Relaxed structures from a DFT study of O at the asymmetric 70° grain boundary (10 -6 -4 1)/(8 -6 -2 -9) in hcp Ru

They can include metastable forms and reference structures, such as a clean host or a free molecule. Learned potentials proposed many of the starting structures, and made any amorphous part.

The guest in the perfect crystal (1 O and 144 Ru atoms), relaxed in r2SCAN:
145
Lattice="13.1043 0 0 -6.1207 12.337 0 0.8628 6.8929 12.0208" pbc="T T T"
Ru 0.633 2.235 0.12
Ru 0.506 6.008 0.236
Ru -2.404 8.401 0.17
Ru -2.557 12.194 0.243
Ru 4.812 4.306 0.454
Ru 1.762 10.481 0.458
Ru 7.745 1.92 0.563
Ru 4.677 8.089 0.571
Ru 8.998 6.389 0.788
Ru 5.942 12.557 0.785
Ru -1.17 3.986 0.909
Ru -4.232 10.167 0.91
Ru 3.142 2.296 1.121
Ru 0.093 8.468 1.123
Ru 3.008 6.072 1.232
Ru -0.047 12.243 1.231
Ru 7.327 4.367 1.455
Ru 4.265 10.544 1.457
Ru 10.253 1.978 1.567
Ru 7.188 8.147 1.582
Ru -1.59 6.439 1.796
Ru -4.647 12.618 1.788
Ru 1.332 4.059 1.899
Ru -1.722 10.23 1.908
Ru 5.655 2.356 2.12
Ru 2.595 8.528 2.123
Ru 5.52 6.131 2.231
Ru 2.458 12.305 2.234
Ru 9.842 4.425 2.461
Ru 6.778 10.599 2.456
Ru 12.765 2.04 2.565
Ru 9.709 8.21 2.578
Ru 0.92 6.512 2.789
Ru -2.139 12.679 2.795
Ru 3.844 4.118 2.892
Ru 0.789 10.288 2.902
Ru 8.165 2.414 3.121
Ru 5.105 8.587 3.124
Ru 8.034 6.192 3.234
Ru 4.971 12.362 3.233
Ru -0.753 4.493 3.462
Ru -3.814 10.664 3.459
Ru 2.169 2.104 3.572
Ru -0.889 8.273 3.567
Ru 3.431 6.575 3.785
Ru 0.367 12.74 3.791
Ru 6.363 4.178 3.894
Ru 3.295 10.351 3.902
Ru 10.672 2.477 4.124
Ru 7.618 8.646 4.124
Ru 10.542 6.253 4.237
Ru 7.477 12.422 4.224
Ru 1.754 4.554 4.447
Ru -1.305 10.726 4.46
Ru 1.619 8.345 4.558
Ru -1.439 14.505 4.57
Ru 5.946 6.635 4.787
Ru 2.877 12.798 4.788
Ru 8.868 4.239 4.901
Ru 5.807 10.409 4.903
Ru 10.132 8.704 5.128
Ru 7.062 14.871 5.117
Ru -0.051 6.325 5.234
Ru -3.117 12.486 5.242
Ru 4.281 4.619 5.426
Ru 1.206 10.788 5.459
Ru 4.137 8.399 5.563
Ru 1.071 14.562 5.573
Ru 8.455 6.693 5.792
Ru 5.383 12.857 5.789
Ru 11.37 4.295 5.905
Ru 8.319 10.46 5.903
Ru -0.471 8.772 6.122
Ru -3.529 14.934 6.119
Ru 2.463 6.386 6.23
Ru -0.605 12.546 6.243
Ru 6.786 4.675 6.453
Ru 3.715 10.841 6.46
Ru 6.654 8.462 6.565
Ru 3.571 14.619 6.563
Ru 10.958 6.753 6.794
Ru 7.891 12.895 6.771
Ru 0.76 4.368 6.866
Ru -2.278 10.532 6.91
Ru 2.038 8.833 7.122
Ru -1.011 14.994 7.123
Ru 4.972 6.445 7.23
Ru 1.917 12.601 7.236
Ru 9.279 4.734 7.462
Ru 6.224 10.9 7.462
Ru 9.157 8.51 7.575
Ru 6.085 14.671 7.57
Ru 3.348 4.566 7.766
Ru 0.363 6.81 7.801
Ru -2.69 12.972 7.795
Ru 0.238 10.58 7.906
Ru 4.56 8.892 8.128
Ru 1.501 15.052 8.127
Ru 7.481 6.507 8.239
Ru 4.414 12.659 8.24
Ru 8.74 10.951 8.462
Ru 8.439 14.626 8.522
Ru 5.681 17.137 8.468
Ru 11.664 8.572 8.575
Ru 2.878 6.923 8.799
Ru -0.156 13.015 8.788
Ru 2.748 10.646 8.909
Ru -0.268 16.827 8.899
Ru 7.067 8.953 9.13
Ru 3.999 15.118 9.127
Ru 9.99 6.558 9.244
Ru 6.925 12.719 9.242
O -3.376 15.88 9.349
Ru -5.007 17.263 9.445
Ru -1.85 11.014 9.467
Ru 1.069 8.641 9.58
Ru -1.825 14.692 9.658
Ru 5.39 6.929 9.806
Ru 2.339 13.096 9.803
Ru 5.251 10.696 9.915
Ru 2.201 16.876 9.919
Ru 9.575 9.009 10.136
Ru 6.467 15.17 10.154
Ru 12.49 6.63 10.253
Ru 9.442 12.739 10.254
Ru 0.663 11.079 10.473
Ru -2.323 17.326 10.515
Ru 3.584 8.703 10.584
Ru 0.533 14.854 10.587
Ru 7.906 6.996 10.805
Ru 4.842 13.148 10.807
Ru 7.762 10.765 10.914
Ru 4.701 16.942 10.919
Ru 12.086 9.07 11.14
Ru 8.992 15.17 11.229
Ru 1.909 6.689 11.252
Ru -1.137 12.84 11.256
Ru 3.167 11.143 11.473
Ru 0.104 17.32 11.473
Ru 6.097 8.753 11.581
Ru 3.05 14.922 11.587
Ru 10.411 7.055 11.807
Ru 7.359 13.222 11.811
Ru 10.286 10.826 11.923
Ru 7.209 16.998 11.923

The guest in the perfect crystal (1 O and 143 Ru atoms), relaxed in r2SCAN:
144
Lattice="13.1043 0 0 -6.1207 12.337 0 0.8628 6.8929 12.0208" pbc="T T T"
Ru 0.623 2.229 0.113
Ru -2.432 8.399 0.107
Ru 0.495 6.009 0.223
Ru -2.566 12.175 0.218
Ru 4.813 4.308 0.448
Ru 1.748 10.478 0.45
Ru 7.738 1.918 0.562
Ru 4.678 8.086 0.557
Ru 8.996 6.384 0.78
Ru 5.936 12.557 0.783
Ru -1.188 3.991 0.882
Ru -4.243 10.16 0.888
Ru 3.138 2.292 1.117
Ru 0.073 8.462 1.109
Ru 3.005 6.069 1.224
Ru -0.056 12.237 1.222
Ru 7.319 4.368 1.445
Ru 4.26 10.542 1.451
Ru 10.249 1.981 1.554
Ru 7.19 8.148 1.558
Ru -1.589 6.426 1.799
Ru -4.665 12.618 1.788
Ru 1.314 4.042 1.889
Ru -1.735 10.229 1.898
Ru 5.649 2.353 2.116
Ru 2.587 8.522 2.116
Ru 5.513 6.128 2.226
Ru 2.455 12.299 2.226
Ru 9.83 4.429 2.448
Ru 6.773 10.597 2.45
Ru 12.768 2.016 2.564
Ru 9.705 8.203 2.56
Ru 0.922 6.498 2.791
Ru -2.147 12.678 2.785
Ru 3.84 4.125 2.895
Ru 0.779 10.282 2.894
Ru 8.184 2.41 3.122
Ru 5.102 8.583 3.116
Ru 8.02 6.192 3.227
Ru 4.969 12.368 3.238
Ru -0.78 4.501 3.432
Ru -3.823 10.656 3.449
Ru 2.165 2.065 3.523
Ru -0.891 8.267 3.563
Ru 3.431 6.578 3.781
Ru 0.364 12.737 3.782
Ru 6.356 4.172 3.896
Ru 3.292 10.344 3.894
Ru 10.675 2.473 4.12
Ru 7.611 8.646 4.119
Ru 10.524 6.254 4.232
Ru 7.472 12.424 4.204
Ru 1.744 4.553 4.43
Ru -1.308 10.719 4.451
Ru 1.619 8.328 4.563
Ru -1.436 14.494 4.571
Ru 5.93 6.622 4.786
Ru 2.871 12.791 4.785
Ru 8.861 4.238 4.896
Ru 5.808 10.403 4.899
Ru 10.123 8.706 5.121
Ru -0.081 6.315 5.231
Ru -3.133 12.473 5.225
O -5.31 15.395 5.365
Ru 4.281 4.618 5.453
Ru 1.203 10.776 5.456
Ru 4.125 8.391 5.566
Ru 1.068 14.556 5.565
Ru 8.445 6.688 5.788
Ru 5.391 12.858 5.786
Ru 11.354 4.295 5.925
Ru 8.31 10.455 5.895
Ru -0.473 8.767 6.121
Ru -3.529 14.908 6.121
Ru 2.463 6.38 6.23
Ru -0.604 12.542 6.231
Ru 6.769 4.668 6.455
Ru 3.728 10.858 6.45
Ru 6.635 8.446 6.566
Ru 3.591 14.613 6.557
Ru 10.956 6.748 6.793
Ru 7.893 12.888 6.804
Ru 0.747 4.356 6.917
Ru -2.278 10.528 6.898
Ru 2.037 8.824 7.126
Ru -1.012 14.996 7.136
Ru 4.966 6.435 7.237
Ru 1.903 12.601 7.237
Ru 9.289 4.732 7.457
Ru 6.222 10.899 7.459
Ru 9.151 8.515 7.568
Ru 6.063 14.692 7.584
Ru 0.368 6.812 7.791
Ru -2.695 12.986 7.782
Ru 0.231 10.585 7.901
Ru -2.819 16.751 7.901
Ru 4.546 8.881 8.129
Ru 1.494 15.052 8.124
Ru 7.476 6.491 8.237
Ru 4.416 12.66 8.239
Ru 8.725 10.979 8.442
Ru 5.676 17.125 8.454
Ru 11.658 8.569 8.567
Ru 8.582 14.727 8.581
Ru 2.88 6.864 8.787
Ru -0.186 13.036 8.795
Ru 2.74 10.647 8.901
Ru -0.318 16.814 8.903
Ru 7.057 8.944 9.128
Ru 4.001 15.11 9.129
Ru 9.986 6.554 9.239
Ru 6.918 12.719 9.247
Ru -1.86 11.017 9.463
Ru -4.914 17.187 9.461
Ru 1.069 8.63 9.571
Ru -1.993 14.796 9.569
Ru 5.387 6.927 9.79
Ru 2.326 13.096 9.794
Ru 5.249 10.701 9.909
Ru 2.199 16.871 9.898
Ru 9.571 9.004 10.131
Ru 6.512 15.175 10.135
Ru 12.5 6.613 10.238
Ru 9.439 12.785 10.238
Ru 0.651 11.081 10.464
Ru -2.411 17.253 10.468
Ru 3.574 8.692 10.582
Ru 0.519 14.859 10.575
Ru 7.897 6.992 10.798
Ru 4.835 13.155 10.797
Ru 7.765 10.767 10.902
Ru 4.702 16.936 10.909
Ru 12.077 9.068 11.132
Ru 9.023 15.229 11.131
Ru 1.904 6.672 11.238
Ru -1.153 12.841 11.244
Ru 3.16 11.14 11.465
Ru 0.107 17.306 11.464
Ru 6.09 8.751 11.575
Ru 3.027 14.918 11.578
Ru 10.411 7.047 11.795
Ru 7.35 13.216 11.802
Ru 10.271 10.827 11.907
Ru 7.211 16.999 11.916
